Relaxed structures: I4/mmm Sm2O2Te(103) on F-43m GaAs(110)

2 cells of Sm2O2Te(103) on 3 of GaAs(110), with [010] along [1-10]; the film is strained by +0.1% and −2.8% in the plane and +0.8% along its normal. The learned potential PET-MAD placed the film on the substrate, for up to three pairs of terminations. DFT then relaxed up to 6 Å on each side of the interface, with the rest of the substrate held and the rest of the film rigid, and the same atoms of each slab alone.

The strained slab of I4/mmm Sm2O2Te(103) alone (28 O, 28 Sm and 14 Te atoms), relaxed in r2SCAN+rVV10:
70
Lattice="3.9949 0 0 0 16.9491 0 0 0 32" pbc="T T F"
O 3.095 0.519 6.506
O 1.098 8.993 6.506
Te 1.099 5.34 7.207
Sm 3.096 8.169 7.222
Te 3.096 13.815 7.207
Sm 1.098 16.643 7.222
Sm 3.096 2.662 7.313
Sm 1.098 11.137 7.313
O 1.098 1.809 8.014
O 3.095 10.283 8.014
O 3.095 3.099 9.506
O 1.098 11.574 9.506
Sm 3.095 5.294 10.083
Te 1.098 8.036 10.131
Sm 1.098 13.769 10.083
Te 3.095 16.51 10.131
Sm 1.098 2.324 10.302
Sm 3.096 10.799 10.302
O 1.098 4.51 10.919
O 3.095 12.984 10.919
O 3.095 5.82 12.346
O 1.098 14.294 12.346
Sm 3.095 7.882 12.971
Sm 1.097 16.356 12.971
Te 3.097 2.283 13.078
Te 1.099 10.758 13.078
Sm 1.098 5.15 13.18
Sm 3.096 13.625 13.18
O 1.097 7.211 13.806
O 3.094 15.686 13.806
O 1.098 0.009 15.27
O 3.095 8.484 15.27
Sm 1.097 2.071 15.895
Sm 3.095 10.546 15.895
Te 3.097 4.947 16.002
Te 1.099 13.422 16.002
Sm 1.098 7.814 16.104
Sm 3.096 16.289 16.104
O 3.094 1.401 16.729
O 1.097 9.876 16.729
O 1.098 2.674 18.193
O 3.095 11.148 18.193
Sm 1.097 4.735 18.818
Sm 3.095 13.21 18.818
Te 3.097 7.612 18.925
Te 1.099 16.086 18.925
Sm 3.096 2.004 19.027
Sm 1.098 10.479 19.027
O 3.094 4.065 19.652
O 1.097 12.54 19.652
O 1.098 5.368 20.998
O 3.095 13.842 20.998
Sm 1.097 7.486 21.597
Sm 3.094 15.96 21.597
Te 1.099 1.859 21.771
Sm 3.095 4.622 21.806
Te 3.096 10.333 21.771
Sm 1.098 13.096 21.806
O 3.095 6.774 22.336
O 1.097 15.249 22.336
O 1.097 8.035 23.804
O 3.094 16.51 23.804
Sm 3.091 1.618 24.533
Sm 3.095 7.241 24.452
Sm 1.094 10.092 24.533
Sm 1.097 15.716 24.452
Te 1.097 4.554 24.603
Te 3.094 13.029 24.603
O 1.098 0.854 25.213
O 3.095 9.329 25.213
